Relaxed point defects in IrEr6Rb7S14 (R-3)

Each is one defect in a periodic cell, named by the atoms that it adds and removes. Nearby atoms may have rearranged, and its site needn't be the most stable one. Unless it was free, the lattice is the bulk crystal's, which may come from another functional.

S in place of one Rb atom (Er12Ir2Rb13S29, charge +1), loosely relaxed in r2SCAN:
56
Lattice="-5.2339 -9.0653 0 -10.4677 0 0 0 -6.0435 -15.2602" pbc="T T T"
Ir -5.24 -15.07 -15.2
Er -8.927 -13.783 -15.237
Er -12.746 -12.538 -15.241
Er -5.978 -11.222 -15.234
Er -9.755 -9.888 -15.245
Er -2.973 -8.583 -15.23
Er -6.756 -7.312 -15.246
S -6.588 -13.516 -13.833
S -10.496 -12.075 -13.771
S -3.711 -10.766 -13.766
S -7.493 -9.513 -13.773
S -11.176 -7.963 -13.841
S -4.514 -6.866 -13.769
S -8.441 -5.646 -13.845
Rb -8.237 -11.734 -11.47
Rb -11.921 -10.293 -11.464
Rb -5.236 -9.072 -11.451
Rb -6.106 -5.212 -11.479
Rb -14.891 -12.956 -11.439
Rb -9.014 -7.862 -11.442
Rb -2.319 -6.446 -11.428
S -6.031 -11.288 -9.125
S -2.977 -8.712 -9.053
S -6.783 -7.423 -9.098
S -10.496 -6.096 -9.119
S -3.905 -4.685 -9.055
S -12.534 -12.512 -9.027
S -9.826 -10.187 -8.954
Er -14.342 -10.89 -7.696
Er -11.189 -8.167 -7.684
Er -4.511 -6.962 -7.654
Er -7.55 -9.566 -7.618
Er -8.199 -5.61 -7.649
Er -1.594 -4.373 -7.625
Ir -5.234 -3.133 -7.618
S -11.765 -10.879 -6.327
S -5.911 -5.088 -6.347
S -9.781 -3.939 -6.253
S -3.221 -2.721 -6.274
S -5.264 -9.135 -6.174
S -8.998 -7.81 -6.17
S -12.722 -6.574 -6.166
S -6.811 -2.454 -4.458
Rb -6.729 -7.1 -3.831
Rb -10.422 -5.965 -3.793
Rb -3.96 -4.723 -3.782
Rb -0.56 -2.229 -3.767
Rb -9.433 -9.885 -3.651
Rb -13.48 -8.671 -3.737
S -11.183 -8.184 -1.44
S -8.233 -5.547 -1.404
S -12.024 -4.32 -1.444
S -5.243 -2.989 -1.371
S -7.226 -9.411 -1.332
S -4.574 -7.106 -1.316
S -9.161 -1.502 -1.232

S in place of one Rb atom (Er12Ir2Rb13S29, charge -1), loosely relaxed in r2SCAN:
56
Lattice="-5.2339 -9.0653 0 -10.4677 0 0 0 -6.0435 -15.2602" pbc="T T T"
Er -8.905 -13.802 -15.224
Er -12.757 -12.548 -15.211
Er -5.987 -11.239 -15.202
Er -9.75 -9.877 -15.238
Er -2.984 -8.582 -15.244
Er -6.793 -7.338 -15.246
Ir -0.036 -6.032 -15.184
S -6.612 -13.504 -13.795
S -11.191 -8.012 -13.839
S -4.525 -6.885 -13.758
S -8.45 -5.656 -13.834
S -10.488 -12.085 -13.743
S -3.708 -10.766 -13.739
S -7.496 -9.515 -13.738
Rb -6.104 -5.219 -11.454
Rb -14.863 -12.927 -11.39
Rb -8.169 -11.739 -11.431
Rb -11.924 -10.327 -11.413
Rb -5.219 -9.098 -11.401
Rb -9.006 -7.866 -11.44
Rb -2.286 -6.492 -11.431
S -10.443 -6.088 -9.166
S -6.769 -7.431 -9.101
S -3.837 -4.77 -9.121
S -12.49 -12.525 -8.976
S -5.905 -11.265 -9.029
S -9.743 -10.173 -9.013
S -2.984 -8.715 -9.03
Er -11.174 -8.152 -7.703
Er -1.581 -4.35 -7.671
Ir -5.135 -3.178 -7.713
Er -7.489 -9.587 -7.605
Er -4.503 -6.948 -7.648
Er -8.183 -5.62 -7.62
Er -14.108 -10.902 -7.367
S -11.475 -10.615 -6.527
S -5.877 -5.06 -6.336
S -3.147 -2.731 -6.264
S -8.954 -7.799 -6.161
S -12.705 -6.582 -6.171
S -9.859 -4.075 -6.237
S -5.273 -9.072 -6.123
S -7.471 -2.154 -4.997
Rb -9.791 -10.022 -3.778
Rb -6.759 -7.118 -3.814
Rb -10.414 -6.011 -3.775
Rb -3.922 -4.757 -3.783
Rb -0.604 -2.226 -3.796
Rb -13.559 -8.512 -3.649
S -7.283 -9.434 -1.356
S -11.195 -8.193 -1.411
S -8.238 -5.554 -1.389
S -12.021 -4.335 -1.442
S -5.258 -3.019 -1.381
S -4.595 -7.075 -1.276
S -9.158 -1.534 -1.262

S in place of one Rb atom (Er12Ir2Rb13S29, charge -3), loosely relaxed in r2SCAN:
56
Lattice="-5.2339 -9.0653 0 -10.4677 0 0 0 -6.0435 -15.2602" pbc="T T T"
Er -5.938 -11.33 -15.228
Er -2.86 -8.588 -15.193
Ir -5.371 -14.909 -15.064
Er -8.916 -13.88 -15.132
S -7.483 -9.476 -13.908
S -8.413 -5.619 -13.885
S -10.485 -12.044 -13.832
S -11.117 -7.947 -13.815
S -4.559 -6.985 -13.787
S -3.646 -10.828 -13.736
S -6.762 -13.299 -13.587
Rb -6.067 -5.191 -11.586
Rb -14.87 -12.975 -11.47
Rb -8.315 -11.558 -11.495
Rb -11.86 -10.245 -11.548
Rb -5.268 -9.123 -11.53
Rb -8.938 -7.801 -11.55
Rb -2.306 -6.434 -11.473
S -12.5 -12.481 -9.085
S -5.978 -11.246 -9.137
S -3.003 -8.62 -9.138
S -6.754 -7.376 -9.13
S -10.465 -6.087 -9.146
S -3.875 -4.628 -9.084
S -9.771 -10.105 -9.033
Ir -10.459 -12.109 -7.711
Er -14.147 -10.825 -7.674
Er -11.205 -8.266 -7.651
Er -4.505 -6.859 -7.669
Er -8.189 -5.573 -7.664
Er -1.542 -4.341 -7.681
Er -7.51 -9.561 -7.647
S -11.817 -10.548 -6.368
S -5.924 -4.992 -6.344
S -9.76 -3.889 -6.291
S -3.186 -2.682 -6.314
S -5.231 -9.072 -6.218
S -8.943 -7.784 -6.191
S -12.702 -6.531 -6.182
Rb -9.821 -10.167 -3.79
Rb -13.379 -8.957 -3.828
Rb -6.694 -7.223 -3.796
Rb -10.23 -5.907 -3.782
Rb -3.867 -4.87 -3.772
Rb -0.553 -2.172 -3.762
S -7.916 -2.956 -2.545
S -11.165 -8.212 -1.532
S -11.944 -4.34 -1.523
S -8.137 -5.881 -1.357
S -4.938 -3.134 -1.361
S -7.313 -9.426 -1.31
S -4.55 -7.073 -1.346
S -9.405 -1.202 -1.15
Er -9.523 -3.755 -0.406
Er -6.862 -1.468 -0.411
Er -12.684 -6.539 -0.018

S in place of one Rb atom (Er12Ir2Rb13S29, charge -2, atomic moments summing to 0.7 μB), loosely relaxed in r2SCAN:
56
Lattice="-5.2339 -9.0653 0 -10.4677 0 0 0 -6.0435 -15.2602" pbc="T T T"
Er -8.917 -13.867 -15.193
Er -5.915 -11.343 -15.24
Er -2.883 -8.606 -15.231
Ir -5.381 -14.916 -15.127
S -7.459 -9.52 -13.87
S -8.444 -5.605 -13.884
S -10.464 -12.045 -13.839
S -3.653 -10.815 -13.764
S -11.162 -7.935 -13.835
S -4.562 -6.971 -13.824
S -6.722 -13.37 -13.667
Rb -6.077 -5.189 -11.563
Rb -8.262 -11.63 -11.48
Rb -11.872 -10.255 -11.527
Rb -5.241 -9.108 -11.5
Rb -8.965 -7.816 -11.526
Rb -14.864 -12.951 -11.439
Rb -2.326 -6.431 -11.445
S -12.497 -12.478 -9.072
S -5.967 -11.248 -9.129
S -2.994 -8.62 -9.135
S -6.746 -7.372 -9.145
S -10.463 -6.08 -9.15
S -3.873 -4.633 -9.074
S -9.757 -10.116 -9.047
Ir -10.451 -12.107 -7.706
Er -14.136 -10.819 -7.657
Er -7.501 -9.552 -7.654
Er -11.194 -8.277 -7.656
Er -4.507 -6.864 -7.663
Er -8.183 -5.582 -7.663
Er -1.532 -4.346 -7.67
S -11.804 -10.551 -6.343
S -5.92 -4.983 -6.335
S -9.745 -3.89 -6.27
S -3.174 -2.674 -6.315
S -5.229 -9.074 -6.203
S -8.943 -7.785 -6.19
S -12.698 -6.541 -6.182
Rb -13.38 -8.901 -3.852
Rb -6.689 -7.188 -3.863
Rb -9.759 -10.107 -3.82
Rb -10.281 -5.939 -3.816
Rb -3.834 -4.847 -3.824
Rb -0.621 -2.158 -3.797
S -8.088 -2.811 -2.449
S -11.176 -8.224 -1.524
S -11.945 -4.342 -1.524
S -7.313 -9.424 -1.36
S -4.542 -7.087 -1.387
S -8.124 -5.822 -1.402
S -5.008 -3.137 -1.412
S -9.318 -1.316 -1.04
Er -9.574 -3.834 -0.276
Er -6.794 -1.449 -0.286
Er -12.693 -6.537 -0.022

S in place of one Er atom (Er11Ir2Rb14S29, charge +1), loosely relaxed in r2SCAN:
56
Lattice="-5.2339 -9.0653 0 -10.4677 0 0 0 -6.0435 -15.2602" pbc="T T T"
Ir -5.223 -15.061 -15.246
Er -9.046 -13.804 -15.247
Er -6.116 -11.228 -15.245
S -13.153 -12.617 -15.108
S -13.71 -14.524 -14.037
S -3.603 -11.058 -13.96
S -6.608 -13.51 -13.894
S -11.148 -7.964 -13.871
S -10.502 -12.085 -13.785
S -7.467 -9.488 -13.788
S -4.503 -6.973 -13.804
Rb -8.201 -11.726 -11.443
Rb -11.923 -10.298 -11.441
Rb -5.2 -9.101 -11.414
Rb -9.015 -7.861 -11.372
Rb -2.301 -6.384 -11.404
Rb -6.027 -5.176 -11.445
Rb -14.874 -12.968 -11.341
S -5.945 -11.238 -9.095
S -2.98 -8.604 -9.097
S -6.743 -7.357 -9.11
S -10.459 -6.05 -9.094
S -12.5 -12.465 -9.012
S -9.763 -10.135 -9.013
S -3.883 -4.602 -9.005
Er -14.138 -10.799 -7.626
Er -7.497 -9.541 -7.627
Er -11.179 -8.259 -7.627
Er -4.497 -6.855 -7.634
Er -8.182 -5.568 -7.626
Er -1.542 -4.319 -7.631
Ir -5.225 -3.024 -7.636
S -11.8 -10.513 -6.26
S -5.917 -4.974 -6.251
S -3.184 -2.653 -6.272
S -5.22 -9.063 -6.167
S -8.926 -7.753 -6.158
S -12.7 -6.517 -6.176
S -9.741 -3.877 -6.171
Rb -13.371 -8.719 -3.864
Rb -6.65 -7.234 -3.875
Rb -0.81 -2.149 -3.857
Rb -9.601 -9.958 -3.837
Rb -10.496 -6.055 -3.801
Rb -3.728 -4.81 -3.839
Rb -7.522 -3.379 -3.823
S -11.155 -8.302 -1.509
S -8.235 -5.586 -1.47
S -12.004 -4.29 -1.475
S -5.209 -3.085 -1.456
S -7.243 -9.375 -1.368
S -9.122 -1.56 -1.339
S -4.417 -7.134 -1.186
Er -2.874 -2.485 -0.106
Er -6.699 -1.299 -0.109
Er -9.822 -3.873 -0.002

S in place of one Er atom (Er11Ir2Rb14S29, charge -1), loosely relaxed in r2SCAN:
56
Lattice="-5.2339 -9.0653 0 -10.4677 0 0 0 -6.0435 -15.2602" pbc="T T T"
S -13.045 -12.757 -14.172
S -6.652 -13.558 -13.937
S -8.763 -5.549 -13.934
S -3.786 -11.005 -13.776
S -7.386 -9.454 -13.846
S -11.187 -7.997 -13.85
S -4.518 -6.934 -13.813
S -10.106 -11.963 -13.677
Rb -6.051 -5.097 -11.574
Rb -7.976 -11.691 -11.474
Rb -11.905 -10.354 -11.544
Rb -5.2 -9.065 -11.466
Rb -2.303 -6.382 -11.467
Rb -9.004 -7.891 -11.449
Rb -14.874 -12.965 -11.313
S -5.918 -11.223 -9.065
S -2.977 -8.609 -9.12
S -6.745 -7.343 -9.133
S -10.459 -6.054 -9.102
S -12.495 -12.463 -9.016
S -9.75 -10.142 -9.043
S -3.869 -4.588 -9.036
Ir -10.449 -12.089 -7.651
Er -11.182 -8.268 -7.66
Er -4.499 -6.839 -7.66
Er -14.13 -10.788 -7.621
Er -7.499 -9.538 -7.639
Er -8.173 -5.569 -7.639
Er -1.536 -4.319 -7.63
S -11.794 -10.508 -6.277
S -5.903 -4.969 -6.262
S -3.174 -2.662 -6.281
S -5.215 -9.037 -6.201
S -8.958 -7.759 -6.205
S -12.699 -6.521 -6.212
S -9.729 -3.883 -6.174
Rb -6.792 -7.254 -3.885
Rb -9.592 -10.009 -3.824
Rb -13.415 -8.641 -3.76
Rb -7.511 -3.352 -3.794
Rb -0.759 -2.065 -3.817
Rb -10.553 -6.053 -3.748
Rb -3.711 -4.93 -3.678
S -11.099 -8.346 -1.556
S -4.722 -7.165 -1.495
S -8.28 -5.55 -1.532
S -11.914 -4.158 -1.518
S -5.212 -3.081 -1.472
S -7.354 -9.412 -1.426
S -9.092 -1.539 -1.367
Ir -5.32 -9.037 -0.068
Er -6.02 -5.353 -0.124
Er -2.854 -2.515 -0.117
Er -6.684 -1.301 -0.134
Er -9.051 -7.723 -0.028
Er -9.757 -3.838 -0.007

S in place of one Er atom (Er11Ir2Rb14S29, charge -3), loosely relaxed in r2SCAN:
56
Lattice="-5.2339 -9.0653 0 -10.4677 0 0 0 -6.0435 -15.2602" pbc="T T T"
Er -6.836 -7.05 -15.215
S -12.709 -13.739 -14.023
S -6.678 -13.55 -13.951
S -11.292 -8.08 -13.868
S -7.482 -9.429 -13.846
S -4.494 -6.837 -13.819
S -8.968 -6.088 -13.789
S -10.173 -11.973 -13.697
S -3.908 -10.578 -13.724
Rb -11.995 -10.41 -11.663
Rb -14.773 -12.926 -11.614
Rb -7.945 -11.708 -11.568
Rb -5.288 -8.923 -11.511
Rb -2.228 -6.41 -11.545
Rb -9.05 -8.051 -11.378
Rb -5.824 -5.105 -11.428
S -5.892 -11.216 -9.098
S -2.963 -8.573 -9.121
S -6.732 -7.318 -9.082
S -10.417 -6.024 -9.12
S -12.476 -12.457 -9.002
S -9.748 -10.16 -9.027
S -3.805 -4.578 -8.989
Er -14.114 -10.765 -7.655
Er -11.167 -8.244 -7.661
Ir -10.428 -12.084 -7.636
Er -7.478 -9.54 -7.641
Er -4.466 -6.82 -7.627
Er -8.157 -5.547 -7.627
Er -1.475 -4.312 -7.641
S -11.788 -10.489 -6.293
S -3.132 -2.67 -6.295
S -5.196 -9.03 -6.207
S -8.938 -7.758 -6.21
S -12.664 -6.503 -6.197
S -5.891 -4.961 -6.235
S -9.704 -3.845 -6.183
Rb -9.576 -10.103 -3.832
Rb -6.81 -7.248 -3.79
Rb -0.786 -2.024 -3.793
Rb -13.454 -8.588 -3.697
Rb -10.517 -6.002 -3.73
Rb -7.553 -3.274 -3.72
Rb -3.764 -4.978 -3.568
S -11.029 -8.361 -1.736
S -11.947 -4.131 -1.582
S -7.456 -9.425 -1.478
S -8.252 -5.497 -1.524
S -5.306 -3.028 -1.497
S -4.738 -7.196 -1.393
S -9.158 -1.541 -1.403
Er -9.056 -7.707 -0.081
Er -3.02 -2.6 -0.061
Ir -0.213 -0.064 -0.076
Er -5.919 -5.208 -0.007
Er -9.8 -3.841 -0.029

S in place of one Er atom (Er11Ir2Rb14S29, charge -2, atomic moments summing to 0.7 μB), loosely relaxed in r2SCAN:
56
Lattice="-5.2339 -9.0653 0 -10.4677 0 0 0 -6.0435 -15.2602" pbc="T T T"
S -12.701 -13.682 -14.239
S -6.663 -13.537 -13.921
S -7.464 -9.415 -13.857
S -11.258 -8.038 -13.856
S -8.907 -5.986 -13.89
S -4.503 -6.85 -13.821
S -10.184 -11.969 -13.704
S -3.875 -10.615 -13.725
Rb -11.964 -10.351 -11.611
Rb -14.783 -12.914 -11.547
Rb -7.981 -11.682 -11.531
Rb -5.269 -8.942 -11.49
Rb -2.274 -6.398 -11.5
Rb -5.906 -5.097 -11.47
Rb -9.038 -8.003 -11.384
S -5.895 -11.208 -9.11
S -2.966 -8.573 -9.121
S -6.742 -7.311 -9.099
S -10.43 -6.018 -9.135
S -12.482 -12.443 -9.017
S -9.749 -10.141 -9.033
S -3.832 -4.569 -9.014
Er -11.172 -8.238 -7.658
Ir -10.436 -12.073 -7.645
Er -14.12 -10.762 -7.648
Er -7.479 -9.533 -7.644
Er -4.476 -6.815 -7.637
Er -8.165 -5.535 -7.634
Er -1.493 -4.297 -7.648
S -11.789 -10.485 -6.284
S -3.15 -2.658 -6.29
S -5.202 -9.02 -6.198
S -8.938 -7.748 -6.207
S -12.672 -6.489 -6.198
S -5.897 -4.95 -6.245
S -9.717 -3.843 -6.177
Rb -9.573 -10.057 -3.843
Rb -6.798 -7.241 -3.815
Rb -7.549 -3.304 -3.758
Rb -0.793 -2.037 -3.82
Rb -13.436 -8.587 -3.732
Rb -10.51 -6.002 -3.745
Rb -3.753 -4.946 -3.625
S -11.023 -8.354 -1.673
S -11.939 -4.137 -1.569
S -8.245 -5.507 -1.5
S -5.28 -3.032 -1.496
S -7.411 -9.425 -1.449
S -4.73 -7.177 -1.412
S -9.143 -1.53 -1.408
Ir -0.176 -0.023 -0.052
Er -9.02 -7.702 -0.044
Er -5.908 -5.229 -0.013
Er -9.797 -3.838 -0.032
Er -2.979 -2.615 -0.044
Er -6.731 -1.158 -0.045

S in place of one Ir atom (Er12IrRb14S29, charge -1), loosely relaxed in r2SCAN:
56
Lattice="-5.2339 -9.0653 0 -10.4677 0 0 0 -6.0435 -15.2602" pbc="T T T"
Er -3.123 -8.762 -15.255
Er -5.998 -11.339 -15.242
S -0.534 -6.564 -15.226
Er -8.987 -13.734 -15.063
S -11.255 -8.182 -13.893
S -10.542 -11.978 -13.813
S -7.525 -9.459 -13.843
S -4.468 -6.956 -13.778
S -8.151 -5.641 -13.77
S -3.754 -10.819 -13.748
S -6.929 -13.099 -13.559
Rb -14.918 -13.001 -11.492
Rb -5.29 -9.097 -11.481
Rb -9.007 -7.778 -11.499
Rb -5.941 -5.145 -11.469
Rb -8.367 -11.471 -11.371
Rb -11.972 -10.329 -11.428
Rb -2.272 -6.359 -11.446
S -5.949 -11.233 -9.086
S -2.983 -8.603 -9.109
S -6.758 -7.364 -9.119
S -10.465 -6.053 -9.091
S -12.497 -12.466 -9.007
S -9.798 -10.083 -8.959
S -3.858 -4.59 -9
Er -4.493 -6.876 -7.659
Er -8.184 -5.579 -7.653
Ir -10.457 -12.082 -7.635
Er -14.143 -10.805 -7.629
Er -7.5 -9.529 -7.626
Er -11.196 -8.237 -7.608
Er -1.538 -4.303 -7.632
S -11.815 -10.516 -6.256
S -5.887 -5.022 -6.326
S -3.178 -2.625 -6.263
S -5.219 -9.067 -6.178
S -12.707 -6.506 -6.179
S -9.728 -3.88 -6.177
S -8.929 -7.743 -6.146
Rb -7.312 -3.655 -3.909
Rb -9.699 -9.947 -3.796
Rb -13.422 -8.676 -3.765
Rb -6.651 -7.333 -3.795
Rb -10.481 -6.023 -3.798
Rb -3.72 -4.749 -3.828
Rb -0.739 -2.135 -3.786
S -8.703 -1.978 -1.742
S -11.141 -8.179 -1.453
S -4.494 -6.86 -1.513
S -8.223 -5.727 -1.48
S -11.982 -4.295 -1.491
S -5.203 -3.047 -1.48
S -7.422 -9.519 -1.283
Er -9.656 -3.857 -0.18
Er -12.801 -6.568 -0.018
Er -6.809 -1.291 -0.05

S in place of one Ir atom (Er12IrRb14S29, charge -3), relaxed in r2SCAN:
56
Lattice="-5.2339 -9.0653 0 -10.4677 0 0 0 -6.0435 -15.2602" pbc="T T T"
Er -12.753 -12.529 -15.258
S -10.909 -7.35 -14.66
S -10.446 -12.051 -13.86
S -3.757 -10.764 -13.802
S -7.478 -9.375 -13.803
S -4.404 -6.848 -13.813
S -6.857 -13.147 -13.71
S -7.967 -5.521 -13.683
S -11.425 -8.758 -13.259
Rb -14.976 -12.991 -11.616
Rb -5.202 -9.022 -11.571
Rb -8.986 -7.677 -11.57
Rb -2.193 -6.356 -11.562
Rb -8.316 -11.482 -11.53
Rb -5.809 -5.153 -11.503
Rb -12.087 -10.763 -11.329
S -5.953 -11.237 -9.124
S -2.988 -8.618 -9.135
S -6.753 -7.353 -9.117
S -10.458 -6.034 -9.093
S -9.797 -10.113 -9
S -3.838 -4.592 -9.007
S -12.534 -12.564 -8.918
Er -7.505 -9.526 -7.656
Er -11.214 -8.247 -7.66
Er -4.483 -6.872 -7.667
Er -14.183 -10.805 -7.636
Er -8.21 -5.625 -7.603
Er -1.531 -4.305 -7.64
Ir -5.223 -3.037 -7.643
S -11.853 -10.522 -6.328
S -5.879 -5.027 -6.299
S -3.175 -2.609 -6.3
S -5.232 -9.059 -6.206
S -8.962 -7.787 -6.168
S -12.701 -6.504 -6.189
S -9.75 -3.873 -6.165
Rb -9.945 -9.948 -3.823
Rb -3.653 -4.597 -3.775
Rb -7.296 -3.562 -3.831
Rb -13.5 -8.586 -3.727
Rb -6.672 -7.279 -3.734
Rb -10.448 -6.005 -3.737
Rb -0.73 -2.046 -3.698
S -7.765 -9.414 -1.74
S -8.697 -1.846 -1.734
S -4.424 -6.694 -1.577
S -11.237 -8.117 -1.507
S -8.219 -5.523 -1.499
S -11.918 -4.238 -1.463
S -5.157 -2.968 -1.431
Er -8.884 -7.7 -0.052
Er -6.764 -1.214 -0.061
Er -5.939 -5.194 -0.024
Er -9.719 -3.696 -0.016
Er -2.87 -2.423 -0.035

S in place of one Ir atom (Er12IrRb14S29, charge -2, atomic moments summing to 0.7 μB), relaxed in r2SCAN:
56
Lattice="-5.2339 -9.0653 0 -10.4677 0 0 0 -6.0435 -15.2602" pbc="T T T"
Er -6.745 -7.279 -15.257
Er -8.918 -13.75 -15.24
S -10.932 -7.314 -15.06
S -10.478 -12.027 -13.829
S -3.738 -10.759 -13.799
S -7.506 -9.424 -13.81
S -4.402 -6.895 -13.801
S -6.846 -13.212 -13.695
S -8.018 -5.58 -13.678
S -11.333 -8.471 -13.41
Rb -14.937 -12.98 -11.565
Rb -8.29 -11.524 -11.488
Rb -5.229 -9.042 -11.534
Rb -8.924 -7.724 -11.464
Rb -5.844 -5.137 -11.475
Rb -12.03 -10.561 -11.37
Rb -2.269 -6.308 -11.446
S -5.947 -11.22 -9.117
S -2.982 -8.595 -9.118
S -6.729 -7.337 -9.096
S -10.454 -6.019 -9.087
S -12.513 -12.504 -8.963
S -9.779 -10.093 -8.994
S -3.841 -4.571 -8.986
Ir -10.454 -12.075 -7.638
Er -14.17 -10.79 -7.638
Er -7.489 -9.516 -7.639
Er -11.194 -8.228 -7.645
Er -4.478 -6.854 -7.644
Er -8.191 -5.584 -7.621
Er -1.521 -4.283 -7.629
S -11.844 -10.499 -6.308
S -5.885 -4.995 -6.294
S -3.173 -2.599 -6.28
S -5.217 -9.048 -6.186
S -8.938 -7.758 -6.167
S -12.691 -6.488 -6.179
S -9.732 -3.863 -6.162
Rb -7.352 -3.544 -3.852
Rb -9.882 -9.945 -3.837
Rb -6.665 -7.281 -3.758
Rb -10.454 -6.037 -3.765
Rb -3.694 -4.648 -3.803
Rb -0.76 -2.097 -3.753
Rb -13.472 -8.605 -3.741
S -7.725 -9.443 -1.667
S -8.739 -1.854 -1.677
S -4.442 -6.741 -1.557
S -11.214 -8.16 -1.481
S -8.224 -5.573 -1.495
S -11.949 -4.311 -1.489
S -5.214 -2.999 -1.454
Er -9.722 -3.804 -0.072
Er -2.961 -2.53 -0.091
Er -12.778 -6.535 0
Er -5.951 -5.24 -0.006

Rb in place of one S atom (Er12Ir2Rb15S27, charge +1), loosely relaxed in r2SCAN:
56
Lattice="-5.2339 -9.0653 0 -10.4677 0 0 0 -6.0435 -15.2602" pbc="T T T"
Er -5.886 -11.403 -15.213
Er -9.636 -9.812 -15.207
S -6.627 -13.585 -13.803
S -10.525 -12.07 -13.827
S -3.641 -10.86 -13.803
S -7.4 -9.414 -13.766
S -11.138 -7.963 -13.791
S -4.55 -6.912 -13.849
Rb -8.55 -5.777 -13.649
Rb -8.167 -11.745 -11.498
Rb -11.93 -10.277 -11.476
Rb -5.159 -9.058 -11.453
Rb -2.324 -6.436 -11.385
Rb -5.832 -5.114 -11.323
Rb -14.885 -12.796 -11.214
Rb -9.041 -8.111 -11.171
S -5.976 -11.213 -9.07
S -2.975 -8.61 -9.083
S -6.731 -7.344 -9.113
S -10.445 -6.049 -9.12
S -12.5 -12.47 -9.008
S -9.77 -10.19 -8.978
S -3.84 -4.595 -8.965
Er -14.158 -10.787 -7.619
Er -7.497 -9.537 -7.59
Er -11.184 -8.274 -7.616
Er -4.48 -6.859 -7.616
Er -8.169 -5.576 -7.614
Er -1.521 -4.323 -7.602
Ir -5.227 -3.043 -7.615
S -11.848 -10.532 -6.286
S -3.181 -2.654 -6.254
S -5.214 -9.043 -6.179
S -8.928 -7.759 -6.168
S -12.667 -6.538 -6.159
S -5.914 -4.996 -6.238
S -9.738 -3.879 -6.162
Rb -9.858 -9.971 -3.921
Rb -3.684 -4.831 -3.876
Rb -13.458 -8.71 -3.797
Rb -6.614 -7.235 -3.784
Rb -10.38 -6.109 -3.807
Rb -7.53 -3.424 -3.82
Rb -0.736 -2.032 -3.839
S -7.701 -9.441 -1.738
S -11.84 -4.153 -1.565
S -5.119 -3.213 -1.54
S -8.181 -5.55 -1.401
S -11.322 -8.218 -1.342
S -4.489 -7.184 -1.23
S -9.089 -1.488 -1.205
Er -6.493 -1.563 -0.265
Er -12.595 -6.162 -0.238
Er -8.836 -7.803 -0.051
Er -2.776 -2.338 -0.066
Ir -0.494 -0.108 -0.127

Rb in place of one S atom (Er12Ir2Rb15S27, charge +3), relaxed in r2SCAN:
56
Lattice="-5.2339 -9.0653 0 -10.4677 0 0 0 -6.0435 -15.2602" pbc="T T T"
S -6.574 -13.533 -13.896
S -3.699 -10.743 -13.856
S -7.446 -9.556 -13.856
S -11.161 -7.993 -13.891
S -4.546 -6.903 -13.855
S -8.429 -5.67 -13.894
S -10.464 -12.09 -13.835
Rb -14.834 -12.782 -11.677
Rb -8.881 -7.958 -11.678
Rb -2.445 -6.456 -11.676
Rb -8.205 -11.751 -11.596
Rb -11.886 -10.299 -11.596
Rb -6.071 -5.147 -11.596
Rb -5.231 -9.064 -11.524
Rb -10.464 -6.044 -9.176
S -6.071 -11.336 -9.123
S -13.311 -8.653 -9.124
S -6.791 -7.199 -9.124
S -12.497 -12.469 -9.045
S -9.778 -10.137 -9.048
S -3.882 -4.593 -9.043
Er -14.305 -10.885 -7.713
Er -7.506 -9.363 -7.709
Er -4.36 -6.949 -7.713
Ir -5.23 -3.021 -7.623
Er -11.27 -8.768 -7.38
Er -7.705 -5.379 -7.379
Er -1.954 -3.983 -7.383
S -9.029 -7.613 -6.385
S -12.54 -6.506 -6.402
S -9.828 -4.023 -6.4
S -5.229 -9.067 -6.262
S -11.965 -10.818 -6.153
S -8.615 -11.424 -6.149
S -5.582 -4.956 -6.146
Rb -13.451 -8.672 -3.789
Rb -6.699 -7.315 -3.788
Rb -10.468 -6.042 -3.798
Rb -0.779 -2.143 -3.789
Rb -9.633 -9.819 -3.628
Rb -3.683 -4.875 -3.628
Rb -7.611 -3.436 -3.628
S -11.216 -8.195 -1.476
S -8.228 -5.615 -1.476
S -11.956 -4.315 -1.475
S -5.232 -3.02 -1.505
S -7.255 -9.432 -1.384
S -4.534 -7.129 -1.387
S -9.135 -1.57 -1.383
Er -5.948 -5.238 -0.053
Er -2.957 -2.535 -0.051
Er -6.79 -1.295 -0.052
Er -8.931 -7.772 -0.027
Er -12.728 -6.508 -0.026
Er -9.736 -3.849 -0.025
Ir -10.465 0 -0.001

Rb in place of one S atom (Er12Ir2Rb15S27, charge -1), loosely relaxed in r2SCAN:
56
Lattice="-5.2339 -9.0653 0 -10.4677 0 0 0 -6.0435 -15.2602" pbc="T T T"
Er -8.923 -13.855 -15.218
Er -5.912 -11.473 -15.248
Er -9.631 -9.787 -15.216
Er -2.875 -8.457 -15.224
Ir -1.428 -6.21 -14.972
Rb -9.028 -5.799 -14.366
S -10.492 -12.051 -13.766
S -3.631 -10.91 -13.775
S -7.399 -9.452 -13.773
S -4.708 -6.907 -13.717
S -11.123 -8.181 -13.615
S -6.66 -13.318 -13.521
Rb -5.159 -9.131 -11.48
Rb -2.311 -6.447 -11.456
Rb -8.237 -11.61 -11.445
Rb -11.935 -10.362 -11.439
Rb -5.904 -5.1 -11.376
Rb -14.851 -12.886 -11.292
Rb -8.969 -7.996 -11.274
S -5.923 -11.224 -9.072
S -2.952 -8.615 -9.083
S -6.699 -7.34 -9.097
S -10.418 -6.048 -9.091
S -12.487 -12.476 -8.973
S -9.742 -10.119 -8.96
S -3.826 -4.588 -8.984
Er -14.131 -10.786 -7.605
Er -7.449 -9.521 -7.598
Er -11.169 -8.252 -7.614
Er -4.439 -6.861 -7.628
Er -8.149 -5.578 -7.602
Er -1.498 -4.307 -7.621
Ir -5.194 -3.023 -7.627
S -11.81 -10.526 -6.273
S -5.857 -5.001 -6.274
S -3.145 -2.614 -6.28
S -5.183 -9.033 -6.174
S -8.9 -7.758 -6.155
S -12.644 -6.506 -6.161
S -9.715 -3.878 -6.153
Rb -3.585 -4.679 -3.885
Rb -9.837 -9.968 -3.844
Rb -13.408 -8.688 -3.78
Rb -7.392 -3.588 -3.819
Rb -0.657 -1.997 -3.77
Rb -6.598 -7.288 -3.694
Rb -10.378 -6.1 -3.743
S -7.751 -9.51 -1.73
S -11.789 -4.081 -1.565
S -4.243 -6.769 -1.542
S -5.058 -3.234 -1.518
S -8.734 -1.826 -1.54
S -8.193 -5.619 -1.399
S -11.332 -8.223 -1.335
Er -12.522 -6.094 -0.252
Er -6.464 -1.621 -0.262
